Relaxed point defects in Bi3Ni3O11 (Pn-3)

Each is one defect in a periodic cell, named by the atoms that it adds and removes. Nearby atoms may have rearranged, and its site needn't be the most stable one. Unless it was free, the lattice is the bulk crystal's, which may come from another functional.

One O vacancy (Bi12Ni12O43), relaxed in r2SCAN:
67
Lattice="8.9915 0 0 0 8.9915 0 0 0 8.9915" pbc="T T T"
Bi 4.493 4.481 0
O 0.805 6.722 0.353
O 3.688 6.66 0.368
O 6.653 0.377 0.831
Ni 6.742 2.247 0.818
O 6.577 4.119 0.84
Bi 3.4 0.916 0.899
Bi 0.961 3.511 0.974
O 6.727 6.76 1.019
O 1.332 1.337 1.335
O 3.326 3.188 1.31
O 7.891 2.248 2.248
O 4.824 5.316 2.185
O 8.596 5.295 2.238
Ni 6.705 5.369 2.239
Ni 0.841 6.744 2.248
Ni 3.612 6.744 2.248
O 2.237 7.976 2.219
O 2.237 5.511 2.277
Ni 6.705 8.118 2.257
O 4.824 8.171 2.31
O 8.596 8.192 2.258
O 3.326 1.308 3.186
O 1.332 3.159 3.161
Bi 0.961 0.985 3.521
O 6.727 6.727 3.477
Bi 3.4 3.58 3.597
O 6.577 0.377 3.656
Ni 6.742 2.249 3.678
O 6.653 4.119 3.665
O 0.805 6.765 4.143
O 3.688 6.827 4.127
Bi 4.493 0.014 4.495
Bi 8.945 4.501 4.499
O 5.31 2.176 4.862
O 8.265 2.231 4.875
O 2.254 4.867 5.313
O 2.348 8.647 5.291
Ni 2.261 6.759 5.359
O 2.275 2.271 5.511
Bi 5.477 5.476 5.459
Bi 7.999 8.017 5.479
O 7.627 5.836 5.836
O 5.748 7.723 5.763
O 0.406 0.794 6.734
O 4.166 0.808 6.672
Ni 2.28 0.866 6.727
Ni 5.394 2.248 6.744
Ni 8.197 2.248 6.744
O 6.784 3.466 6.72
O 1.034 6.744 6.744
O 3.481 6.744 6.744
O 6.784 1.03 6.767
Ni 2.28 3.63 6.76
O 0.406 3.702 6.753
O 4.166 3.688 6.816
O 5.748 5.764 7.724
O 7.627 7.651 7.651
O 2.275 2.225 7.976
Bi 7.999 5.471 8.008
Bi 5.477 8.011 8.028
Ni 2.261 6.728 8.128
O 2.348 4.84 8.197
O 2.254 8.62 8.174
O 5.31 2.32 8.625
O 8.265 2.265 8.612
Bi 8.945 8.986 8.988
